Relaxed structures from a DFT study of these cases:
- an O vacancy with added 2 H near the interface of amorphous Al2O3 on amorphous InGaZn4O7
- an O vacancy near the interface of amorphous Al2O3 on amorphous InGaZn4O7

They can include metastable forms and reference structures, such as a clean host or a free molecule. Learned potentials proposed many of the starting structures, and made any amorphous part.

A periodic cell (Al52Ga11H2In11O154Zn44, charge +1, net moment 1 μB), relaxed in r2SCAN:
274
Lattice="11 0 0 0 11 0 0 0 25.5228" pbc="T T T"
H 0.096 2.547 0.142
O 5.463 3.891 0.115
O 8.565 7.781 0.142
Zn 5.143 8.659 0.353
Ga 6.651 0.529 0.503
Zn 2.253 7.005 0.483
Zn 10.492 7.885 0.522
O 7.021 9.754 0.546
Zn 0.547 0.241 0.638
In 7.662 5.852 0.574
Al 0.659 4.743 0.691
O 3.248 8.754 0.774
O 2.352 5.218 1.272
Zn 8.651 2.304 1.424
O 6.05 7.2 1.393
O 3.946 1.884 1.609
O 10.488 1.541 1.735
O 7.811 4.067 1.915
O 6.872 1.416 2.105
O 0.892 7.634 2.11
In 7.759 8.492 2.101
In 5.696 3.253 2.215
O 10.956 4.519 2.3
Zn 4.604 6.681 2.501
O 1.618 10.793 2.53
O 8.791 6.686 2.569
Zn 2.334 8.982 2.647
Zn 1.344 5.89 2.936
O 9.512 9.474 2.93
Ga 3.028 1.001 2.951
Zn 10.712 0.007 3.053
Zn 0.34 2.768 3.205
O 4.73 4.936 3.209
In 8.984 4.839 3.597
Zn 10.394 7.764 3.593
O 3.718 7.96 3.63
O 6.88 9.618 3.592
O 4.304 0.012 3.805
Zn 6.223 0.685 3.834
O 2.151 2.399 3.817
O 5.484 2.605 4.303
Zn 5.266 8.952 4.464
O 2.006 5.485 4.645
Ga 8.538 10.037 4.585
O 10.156 3.299 4.717
In 3.419 3.796 4.714
Zn 5.696 5.714 4.793
O 10.233 0.148 4.911
O 0.876 8.398 4.871
O 9.996 6.229 5.058
O 7.539 5.037 5.189
Zn 2.58 7.371 5.172
O 7.606 0.479 5.315
O 6.27 7.378 5.524
O 8.909 8.558 5.607
Zn 0.806 10.243 5.603
Zn 4.189 0.469 5.702
In 0.352 4.739 5.829
Zn 9.411 1.644 5.921
Ga 8.05 6.851 5.869
O 4.669 4.659 6.088
In 6.442 3.234 6.175
O 5.081 9.782 6.191
O 2.373 0.171 6.264
In 10.652 7.822 6.643
O 1.882 3.545 6.683
O 3.259 7.775 6.903
Zn 6.612 10.875 6.916
O 5.316 1.491 6.959
Zn 1.554 1.646 7.109
O 8.172 2.461 7.159
Zn 5.353 8.203 7.271
O 0.587 6.111 7.49
O 0.65 9.441 7.49
Zn 2.777 9.589 7.528
O 10.71 1.482 7.604
O 8.733 6.955 7.677
Zn 4.703 5.152 7.971
O 6.269 4.07 8.195
Zn 2.343 6.778 8.257
O 6.76 9.654 8.409
Ga 2.015 3.844 8.549
O 5.622 6.787 8.527
Zn 4.268 1.206 8.57
Zn 9.739 2.87 8.565
Zn 0.02 10.854 8.678
Zn 7.029 2.41 8.824
O 2.594 2.125 8.919
Zn 7.324 5.646 8.851
O 3.868 10.326 8.949
Zn 10.294 5.698 9.019
O 3.153 5.138 9.143
In 8.341 8.539 9.164
O 8.814 4.483 9.326
O 0.436 3.983 9.452
O 9.509 10.16 9.726
O 5.716 1.424 9.915
O 2.356 7.77 9.85
O 8.595 2.066 10.085
Zn 5.705 10.249 10.078
O 10.44 7.176 10.249
O 1.175 10.975 10.259
O 7.544 7.084 10.413
Zn 5.531 7.288 10.392
In 2.861 9.625 10.726
Ga 8.565 0.403 10.85
In 2.152 1.709 10.991
Ga 8.449 3.702 11.116
Ga 1.083 7.291 11.059
Zn 3.483 5.125 11.232
O 4.782 8.852 11.246
O 6.622 3.927 11.319
O 7.18 10.378 11.35
Ga 5.427 2.496 11.377
Zn 0.445 4.411 11.411
Zn 10.79 10.004 11.434
O 3.726 3.206 11.539
Zn 8.99 6.971 11.735
O 3.506 0.339 11.812
O 9.633 4.966 11.827
O 4.955 6.154 11.939
O 1.72 5.799 12.045
O 1.203 8.831 12.058
O 9.783 0.445 12.213
O 0.744 2.672 12.177
O 9.414 8.665 12.648
Zn 6.489 5.321 12.753
O 8.463 2.67 12.871
Zn 4.75 7.854 12.978
Zn 7.749 9.588 13.014
O 5.657 1.639 13.108
Ga 10.192 2.013 13.147
Al 4.145 0.556 13.412
O 8.016 6.251 13.592
Zn 0.018 8.597 13.704
Zn 9.685 5.312 13.787
O 3.025 7.55 13.869
Zn 4.312 3.293 14.008
Al 2.022 6.093 14.015
Ga 7.117 2.442 14.097
Zn 1.594 2.696 14.144
O 6.35 8.33 14.09
O 2.729 4.449 14.221
O 0.24 6.683 14.232
O 3.218 1.681 14.294
O 6.187 4.091 14.307
O 4.239 9.998 14.309
O 0.217 1.276 14.431
O 10.528 3.746 14.37
O 7.216 10.646 14.587
O 1.25 9.644 14.829
Al 2.87 8.943 14.924
Al 7.582 7.327 14.953
Al 5.792 9.771 15.228
Al 0.382 0.015 15.553
O 7.807 1.901 15.741
O 9.043 7.848 15.83
Al 8.14 0.194 15.949
O 9.726 10.438 15.937
Al 5.897 4.78 16.03
O 4.363 5.713 15.996
O 1.853 6.033 15.997
O 4.593 3.264 16.13
Al 10.757 3.783 16.089
Al 2.983 4.44 16.133
Al 0.212 6.718 16.059
O 1.495 3.274 16.25
O 6.861 6.37 16.226
O 5.324 0.175 16.524
O 10.101 5.432 16.558
O 3.2 8.448 16.573
O 6.346 8.904 16.676
Al 9.742 8.982 16.948
O 7.386 4.154 16.954
O 0.912 0.534 17.069
Al 4.83 1.795 17.072
O 0.341 8.209 17.059
O 9.855 2.864 17.218
Al 3.495 6.509 17.378
Al 1.611 2.011 17.518
Al 7.959 2.543 17.499
Al 8.509 5.414 17.471
O 7.737 0.018 17.697
Al 6.409 7.479 17.779
Al 1.939 8.689 17.806
O 3.283 1.555 17.926
O 3.085 4.73 17.924
Al 6.073 10.256 17.938
O 6.163 2.33 18.181
O 5.008 6.59 18.424
O 7.771 6.63 18.552
O 2.41 7.22 18.601
O 9.499 9.454 18.65
O 2.226 10.055 18.846
O 1.089 2.946 18.923
O 9.156 4.599 19.035
O 8.783 1.912 19.075
Al 10.183 3.101 19.062
O 6.003 8.844 19.062
Al 8.941 0.152 19.201
Al 3.324 0.375 19.249
O 5.082 0.143 19.292
Al 2.51 4.185 19.474
Al 5.74 3.092 19.693
O 6.44 4.69 20.021
O 1.125 5.319 20.03
Al 10.023 8.523 20.037
O 3.941 3.074 20.105
Al 8.181 5.652 20.089
Al 5.18 5.931 20.051
O 0.744 8.43 20.172
O 10.694 0.263 20.267
Al 2.016 6.97 20.304
O 9.37 7.002 20.431
Al 1.2 10.16 20.423
Al 5.048 8.642 20.538
O 7.776 10.817 20.536
O 3.563 5.556 20.615
Al 6.117 0.331 20.786
O 2.467 0.419 20.819
O 10.487 3.071 20.913
O 3.327 8.306 20.953
O 5.93 2.05 21.131
O 5.853 7.155 21.169
Al 0.538 4.398 21.377
Al 10.726 1.47 21.626
O 9.53 9.201 21.627
O 5.334 9.988 21.626
Al 4.295 2.585 21.829
O 2.144 3.786 22.005
O 8.322 5.582 21.955
O 1.823 6.625 22.129
Al 9.031 7.326 22.143
Al 8.422 10.506 22.206
O 0.975 10.063 22.413
O 9.232 1.153 22.505
Al 3.256 5.306 22.474
Al 2.34 0.32 22.623
Al 2.991 8.015 22.714
O 3.968 1.129 22.796
O 4.695 4.051 22.801
O 1.034 1.645 22.896
O 10.744 4.815 22.932
O 6.87 0.3 23.021
Al 5.98 7.214 23.049
O 7.645 7.951 22.981
O 4.212 6.772 23.148
Al 8.94 4.61 23.224
O 10.437 7.51 23.248
Al 10.621 9.308 23.349
O 7.582 3.399 23.424
O 3.329 9.75 23.421
Al 5.104 10.543 23.352
Al 7.911 1.66 23.55
Al 1.623 3.218 23.696
Al 0.784 6.353 23.654
O 9.011 9.962 23.893
Al 6.028 4.232 23.967
O 2.188 5.052 24.088
O 5.776 8.851 24.068
O 6.531 5.887 24.186
O 1.952 7.806 24.238
Al 7.709 8.916 24.515
O 2.965 2.722 24.71
H 8.951 4.998 24.875
Al 2.249 9.474 24.916
O 5.073 0.396 25.06
O 0.377 3.33 25.164
O 0.355 9.529 25.157
O 2.266 0.234 25.261
O 8.037 1.5 25.276
O 0.195 6.183 25.39
Al 3.626 1.339 25.471
Zn 3.575 4.359 25.509

A periodic cell (Al52Ga11H2In11O154Zn44, charge +2), relaxed in r2SCAN:
274
Lattice="11 0 0 0 11 0 0 0 25.5228" pbc="T T T"
Al 3.635 1.339 0.042
Zn 3.689 4.443 0.017
H 9.035 4.644 0.041
O 5.762 4.105 0.1
O 8.537 7.617 0.139
Zn 0.562 1.312 0.261
Zn 5.084 8.584 0.348
Zn 2.207 6.983 0.431
Ga 6.63 0.418 0.549
Al 10.724 4.534 0.453
Zn 10.495 7.874 0.46
O 7.007 9.649 0.564
In 7.541 5.631 0.837
O 3.222 8.843 0.774
O 5.994 7.098 1.324
O 3.024 5.586 1.407
Zn 8.627 2.144 1.568
O 4.015 1.856 1.693
O 10.452 1.496 1.873
O 0.91 7.544 2.08
In 7.757 8.361 2.104
O 6.863 1.257 2.164
O 7.787 3.818 2.203
O 10.925 4.428 2.209
In 5.727 3.106 2.384
Zn 4.487 6.475 2.396
Zn 1.433 5.651 2.637
O 8.552 6.461 2.576
Zn 2.423 8.883 2.655
Zn 10.794 10.796 2.816
O 9.579 9.268 2.903
O 1.728 10.668 2.889
Ga 3.087 0.924 3.055
Zn 0.366 2.702 3.231
O 4.909 4.832 3.328
Zn 10.584 7.679 3.6
O 3.831 7.865 3.62
O 6.978 9.51 3.624
In 8.981 4.755 3.729
O 2.21 2.401 3.805
O 4.416 10.937 3.827
Zn 6.315 0.535 3.906
O 5.482 2.459 4.441
O 2.024 5.432 4.479
Zn 5.306 8.89 4.474
Ga 8.664 9.957 4.565
In 3.458 3.788 4.735
O 10.297 0.102 4.77
O 10.241 3.295 4.759
Zn 5.768 5.713 4.853
O 0.977 8.352 4.885
O 10.043 6.238 4.988
Zn 2.657 7.279 5.11
O 7.7 0.373 5.348
O 7.601 5.003 5.341
Zn 0.956 10.271 5.404
O 6.355 7.359 5.582
Zn 4.316 0.489 5.715
O 8.979 8.553 5.703
In 0.438 4.782 5.769
Zn 9.46 1.528 5.918
Ga 8.125 6.844 5.938
O 4.694 4.639 6.122
O 2.466 0.216 6.195
In 6.473 3.207 6.228
O 5.109 9.739 6.206
In 10.756 7.876 6.648
O 1.914 3.552 6.662
O 3.304 7.719 6.859
Zn 6.683 10.782 6.933
O 5.427 1.425 7.051
Zn 1.585 1.632 7.065
O 8.221 2.407 7.151
Zn 5.401 8.155 7.287
O 0.631 6.114 7.445
O 0.763 9.502 7.417
Zn 2.863 9.58 7.425
O 10.75 1.47 7.571
O 8.83 6.917 7.722
Zn 4.721 5.098 8.007
O 6.276 4.002 8.245
Zn 2.396 6.774 8.243
O 6.795 9.568 8.427
Zn 9.741 2.848 8.533
Ga 2.02 3.828 8.534
O 5.639 6.734 8.549
Zn 4.274 1.168 8.589
Zn 0.074 10.838 8.641
Zn 7.034 2.311 8.809
O 2.609 2.113 8.907
Zn 7.317 5.593 8.899
O 3.886 10.282 8.926
Zn 10.283 5.701 8.965
O 3.153 5.117 9.148
In 8.396 8.492 9.204
O 8.828 4.455 9.322
O 0.434 3.983 9.416
O 9.558 10.141 9.698
O 2.352 7.745 9.846
O 5.719 1.373 9.945
O 8.608 2.033 10.071
Zn 5.724 10.209 10.07
O 10.433 7.163 10.233
O 1.193 10.968 10.246
O 7.549 7.043 10.433
Zn 5.544 7.273 10.404
In 2.869 9.607 10.695
Ga 8.592 0.366 10.823
In 2.159 1.699 10.987
Ga 8.453 3.673 11.098
Ga 1.075 7.276 11.05
Zn 3.475 5.12 11.223
O 4.784 8.835 11.248
O 6.626 3.909 11.317
O 7.224 10.312 11.312
Ga 5.43 2.481 11.373
Zn 0.439 4.391 11.378
Zn 10.823 10.006 11.416
O 3.729 3.2 11.563
Zn 8.998 6.941 11.746
O 3.493 0.316 11.812
O 9.633 4.94 11.82
O 4.945 6.139 11.947
O 1.707 5.784 12.041
O 1.206 8.815 12.053
O 9.783 0.409 12.214
O 0.733 2.653 12.163
Zn 6.487 5.305 12.742
O 9.411 8.63 12.666
O 8.455 2.644 12.859
Zn 4.739 7.84 12.979
Zn 7.765 9.586 13.01
O 5.64 1.62 13.103
Ga 10.183 1.986 13.134
Al 4.124 0.548 13.41
O 8.015 6.222 13.592
Zn 0.026 8.596 13.697
Zn 9.691 5.288 13.771
O 3.012 7.541 13.877
Zn 4.272 3.296 13.97
Al 1.999 6.088 14.01
Ga 7.094 2.433 14.072
O 6.346 8.321 14.095
Zn 1.563 2.684 14.151
O 2.673 4.434 14.243
O 0.229 6.671 14.234
O 3.194 1.677 14.288
O 6.152 4.077 14.297
O 4.227 9.992 14.319
O 0.195 1.264 14.444
O 10.519 3.717 14.366
O 7.206 10.654 14.572
Al 7.593 7.318 14.931
Al 2.861 8.935 14.93
O 1.238 9.638 14.86
Al 5.793 9.77 15.211
Al 0.364 0.012 15.577
O 7.773 1.909 15.722
O 9.055 7.813 15.841
Al 8.132 0.208 15.931
O 9.701 10.423 15.936
Al 5.858 4.769 16.012
O 4.339 5.716 15.976
O 1.833 6.049 16.024
O 4.542 3.268 16.123
Al 10.706 3.754 16.085
Al 2.948 4.432 16.134
Al 0.172 6.713 16.058
O 6.869 6.358 16.214
O 1.44 3.281 16.32
O 5.282 0.185 16.538
O 10.061 5.407 16.538
O 3.185 8.433 16.585
O 6.399 8.948 16.666
O 7.333 4.141 16.967
Al 9.722 8.977 16.954
O 0.845 0.546 17.111
Al 4.763 1.807 17.069
O 0.316 8.196 17.089
O 9.794 2.83 17.217
Al 3.455 6.533 17.336
Al 8.439 5.446 17.394
Al 7.882 2.508 17.494
Al 1.526 2.024 17.595
O 7.725 0.116 17.701
Al 6.383 7.513 17.746
Al 1.915 8.68 17.816
O 3.072 4.741 17.919
Al 6.065 10.303 17.936
O 3.221 1.582 17.954
O 6.103 2.332 18.182
O 4.989 6.608 18.378
O 7.752 6.671 18.514
O 2.408 7.223 18.626
O 9.46 9.487 18.651
O 2.214 10.053 18.85
O 0.957 2.924 19.048
Al 10.098 3.127 19.019
O 9.144 4.639 19.02
O 5.955 8.872 19.026
O 8.72 1.968 19.145
Al 8.918 0.193 19.221
Al 3.308 0.379 19.248
O 5.062 0.152 19.328
Al 2.581 4.253 19.489
Al 5.726 3.115 19.695
O 6.437 4.727 20.005
Al 8.153 5.712 20.013
Al 5.179 5.972 20.003
Al 9.992 8.551 20.03
O 3.932 3.106 20.085
O 1.164 5.3 20.064
O 0.716 8.442 20.173
O 10.676 0.311 20.253
Al 2.007 7.009 20.33
O 9.327 7.032 20.418
Al 1.18 10.175 20.418
Al 4.992 8.709 20.497
O 3.595 5.576 20.628
O 7.754 10.827 20.555
O 2.446 0.443 20.809
Al 6.098 0.367 20.836
O 3.292 8.355 20.987
O 5.898 2.089 21.138
O 5.829 7.218 21.106
O 10.296 3.139 21.179
Al 0.699 4.327 21.402
O 9.528 9.199 21.634
Al 10.762 1.379 21.708
O 5.311 9.995 21.652
Al 4.22 2.624 21.827
O 8.402 5.49 21.9
O 2.271 3.721 22.042
O 1.855 6.628 22.139
Al 9.09 7.307 22.148
Al 8.381 10.448 22.223
Al 9.236 4.072 22.444
O 0.908 10.143 22.38
Al 3.324 5.336 22.506
Al 2.351 0.326 22.609
O 9.274 1.069 22.573
O 3.965 1.147 22.793
O 4.759 4.043 22.809
Al 2.97 8.058 22.763
O 1.085 1.672 22.926
O 10.85 4.8 22.912
Al 5.933 7.34 22.936
O 7.653 7.913 22.936
O 6.85 0.319 23.017
H 7.454 5.74 23.126
O 4.235 6.824 23.162
O 10.467 7.495 23.245
O 7.787 3.325 23.32
Al 10.613 9.314 23.392
Al 5.073 10.575 23.378
O 3.253 9.822 23.478
Al 7.965 1.569 23.633
Al 0.823 6.34 23.663
Al 1.684 3.276 23.819
O 6.689 5.811 23.773
Al 6.166 4.121 23.876
O 8.943 9.906 23.907
O 2.292 5.08 24.078
O 5.773 8.847 24.055
O 1.939 7.832 24.248
Al 7.708 8.806 24.551
O 3.089 2.78 24.801
Al 2.122 9.558 25.02
O 5.054 0.383 25.088
O 0.372 3.15 25.112
O 0.293 9.509 25.107
O 2.175 0.342 25.413
O 7.978 1.474 25.35
O 0.251 6.088 25.398

A periodic cell (Al52Ga11H2In11O154Zn44, charge +2), relaxed in r2SCAN:
274
Lattice="11 0 0 0 11 0 0 0 25.5228" pbc="T T T"
Al 3.669 1.395 0.044
Zn 3.639 4.415 0.044
O 5.608 3.879 0.099
Zn 0.536 1.231 0.173
O 8.825 7.776 0.199
Zn 2.268 7.069 0.441
Zn 5.163 8.541 0.355
Al 10.595 4.419 0.497
Ga 6.649 0.392 0.551
O 7.022 9.61 0.562
In 7.955 5.526 0.815
O 3.295 8.862 0.766
Zn 10.533 8.605 0.914
O 6.159 7.036 1.296
O 3.054 5.644 1.388
Zn 8.647 2.109 1.605
O 4.028 1.878 1.709
O 10.503 1.504 1.855
O 0.972 7.586 2.019
In 7.778 8.293 2.11
O 6.866 1.236 2.16
O 0.031 4.409 2.204
In 5.765 3.131 2.314
Zn 4.601 6.466 2.334
O 7.853 3.743 2.365
Zn 1.471 5.686 2.629
O 8.78 6.521 2.731
Zn 2.486 8.87 2.677
O 9.708 9.281 2.657
Zn 10.846 10.866 2.857
Ga 3.126 0.912 3.046
O 1.77 10.638 2.964
Zn 0.429 2.704 3.211
O 4.946 4.839 3.311
Zn 10.471 7.594 3.624
O 3.905 7.839 3.602
O 7.058 9.524 3.595
O 2.245 2.365 3.837
In 9.011 4.702 3.837
O 4.457 10.924 3.83
Zn 6.325 0.597 3.926
O 5.503 2.482 4.423
O 2.074 5.4 4.466
Zn 5.358 8.908 4.457
Ga 8.65 9.974 4.573
In 3.528 3.768 4.685
O 10.272 0.034 4.767
O 10.295 3.212 4.776
Zn 5.775 5.729 4.846
O 0.981 8.272 4.835
O 10.117 6.101 5.1
Zn 2.697 7.248 5.084
O 7.699 0.368 5.38
O 7.597 5.016 5.394
O 9.09 8.415 5.417
Zn 0.972 10.189 5.365
O 6.369 7.376 5.582
Zn 4.293 0.445 5.724
In 0.525 4.707 5.79
Zn 9.48 1.535 5.916
Ga 8.127 6.835 5.937
O 4.708 4.647 6.113
O 2.447 0.162 6.199
In 6.464 3.205 6.237
O 5.14 9.729 6.199
In 10.785 7.79 6.622
O 1.972 3.506 6.693
O 3.306 7.71 6.852
O 5.402 1.421 7.041
Zn 6.667 10.795 6.962
Zn 1.599 1.601 7.068
O 8.218 2.403 7.156
Zn 5.393 8.147 7.283
O 0.73 9.458 7.39
Zn 2.827 9.551 7.446
O 0.679 6.06 7.488
O 10.755 1.454 7.563
O 8.894 7.028 7.679
Zn 4.71 5.089 7.996
O 6.254 3.979 8.266
Zn 2.417 6.758 8.252
O 6.805 9.567 8.44
Zn 9.75 2.841 8.533
O 5.64 6.723 8.548
Zn 4.272 1.153 8.594
Ga 2.028 3.809 8.558
Zn 0.074 10.809 8.623
Zn 7.04 2.296 8.811
O 2.613 2.092 8.932
O 3.887 10.264 8.918
Zn 7.277 5.557 8.957
Zn 10.304 5.695 8.97
O 3.163 5.1 9.168
In 8.411 8.494 9.22
O 8.832 4.471 9.306
O 0.434 3.948 9.434
O 9.562 10.15 9.705
O 2.359 7.742 9.848
O 5.721 1.365 9.948
O 8.617 2.04 10.073
Zn 5.734 10.207 10.08
O 10.433 7.16 10.239
O 1.196 10.955 10.232
O 7.548 7.036 10.43
Zn 5.538 7.279 10.401
In 2.875 9.605 10.698
Ga 8.601 0.374 10.835
In 2.149 1.69 10.998
Ga 8.459 3.673 11.099
Ga 1.077 7.277 11.052
Zn 3.477 5.116 11.233
O 6.63 3.915 11.306
O 4.791 8.838 11.254
O 7.232 10.32 11.323
Ga 5.432 2.482 11.372
Zn 0.443 4.387 11.39
Zn 10.831 10.011 11.415
O 3.734 3.198 11.582
O 3.488 0.313 11.817
O 9.634 4.939 11.82
Zn 8.998 6.942 11.75
O 4.947 6.144 11.947
O 1.706 5.785 12.045
O 1.208 8.816 12.055
O 9.798 0.418 12.218
O 0.738 2.653 12.18
Zn 6.486 5.306 12.742
O 9.409 8.635 12.664
O 8.449 2.641 12.858
Zn 4.736 7.84 12.985
Zn 7.763 9.587 13.02
O 5.642 1.619 13.1
Ga 10.181 1.995 13.147
Al 4.126 0.549 13.413
O 8.01 6.226 13.592
Zn 0.022 8.603 13.698
Zn 9.687 5.295 13.774
O 3.007 7.544 13.879
Zn 4.263 3.303 13.961
Al 1.993 6.092 14.017
Ga 7.088 2.437 14.074
O 6.34 8.322 14.103
Zn 1.565 2.682 14.167
O 2.668 4.439 14.248
O 0.221 6.676 14.233
O 3.197 1.678 14.293
O 6.144 4.081 14.295
O 4.223 9.993 14.321
O 10.505 3.72 14.367
O 0.19 1.271 14.458
O 7.2 10.652 14.58
Al 7.585 7.318 14.937
Al 2.855 8.939 14.933
O 1.233 9.644 14.864
Al 5.784 9.773 15.221
Al 0.357 0.017 15.588
O 7.762 1.913 15.724
O 9.047 7.818 15.839
Al 8.125 0.213 15.937
O 9.693 10.427 15.942
Al 5.849 4.772 16.015
O 4.333 5.725 15.987
O 1.822 6.052 16.024
O 4.533 3.276 16.123
Al 10.695 3.76 16.086
Al 2.941 4.441 16.141
Al 0.162 6.717 16.059
O 6.864 6.361 16.222
O 1.43 3.289 16.323
O 5.272 0.191 16.541
O 10.048 5.413 16.535
O 3.177 8.436 16.588
O 6.382 8.95 16.679
O 7.323 4.145 16.966
Al 9.712 8.979 16.957
O 0.834 0.556 17.122
Al 4.752 1.814 17.068
O 0.307 8.201 17.087
O 9.784 2.835 17.215
Al 8.424 5.455 17.395
Al 3.454 6.539 17.351
Al 7.868 2.514 17.497
Al 1.514 2.036 17.603
O 7.712 0.12 17.701
Al 6.37 7.521 17.764
Al 1.906 8.683 17.817
O 3.062 4.747 17.927
Al 6.052 10.309 17.944
O 3.209 1.595 17.954
O 6.086 2.345 18.186
O 4.98 6.616 18.401
O 7.745 6.681 18.521
O 2.404 7.232 18.632
O 9.441 9.485 18.651
O 2.207 10.057 18.846
Al 10.081 3.134 19.016
O 9.124 4.642 19.014
O 5.943 8.881 19.044
O 8.707 1.972 19.14
O 0.94 2.94 19.052
Al 8.906 0.196 19.218
Al 3.298 0.386 19.241
O 5.052 0.167 19.323
Al 2.563 4.271 19.501
Al 5.697 3.132 19.695
O 6.411 4.74 20.006
Al 8.136 5.71 20.018
Al 5.161 5.991 20.035
Al 9.97 8.544 20.031
O 3.904 3.121 20.103
O 1.146 5.328 20.058
O 10.661 0.317 20.25
O 0.696 8.448 20.157
Al 1.996 7.028 20.334
O 9.324 7.018 20.433
Al 1.168 10.179 20.41
Al 4.981 8.725 20.521
O 3.571 5.593 20.65
O 7.74 10.849 20.55
Al 6.086 0.387 20.832
O 2.434 0.458 20.796
O 3.276 8.373 20.999
O 5.88 2.107 21.138
O 5.812 7.238 21.145
O 10.268 3.153 21.169
Al 0.648 4.36 21.386
O 9.481 9.196 21.622
Al 10.744 1.404 21.689
O 5.294 10.027 21.654
Al 4.215 2.628 21.838
O 8.352 5.483 21.889
O 2.202 3.761 22.062
O 1.83 6.661 22.147
Al 9.068 7.298 22.161
Al 8.379 10.483 22.214
O 0.919 10.12 22.349
Al 9.186 4.074 22.449
Al 3.282 5.344 22.534
Al 2.346 0.332 22.588
O 9.264 1.097 22.564
O 3.947 1.161 22.805
O 4.693 4.04 22.839
Al 2.933 8.08 22.777
O 1.063 1.655 22.92
O 10.792 4.842 22.88
O 6.854 0.331 23.02
Al 5.906 7.333 22.984
O 7.665 7.85 23.04
H 7.354 5.69 23.103
O 4.182 6.84 23.197
O 10.46 7.526 23.239
O 7.755 3.319 23.345
Al 10.626 9.335 23.385
Al 5.088 10.578 23.392
O 3.241 9.838 23.482
Al 0.79 6.358 23.636
Al 7.969 1.573 23.66
O 6.585 5.77 23.738
Al 1.606 3.285 23.814
Al 6.106 4.087 23.934
O 8.964 9.938 23.889
O 5.754 8.865 24.042
O 2.178 5.113 24.118
O 1.866 7.873 24.283
Al 7.807 8.8 24.587
O 2.977 2.788 24.819
Al 2.189 9.619 25.033
O 5.078 0.415 25.084
O 0.244 3.11 25.058
O 0.344 9.738 25.072
O 0 6.027 25.325
H 10.192 6.6 25.346
O 8.027 1.428 25.373
O 2.246 0.361 25.496
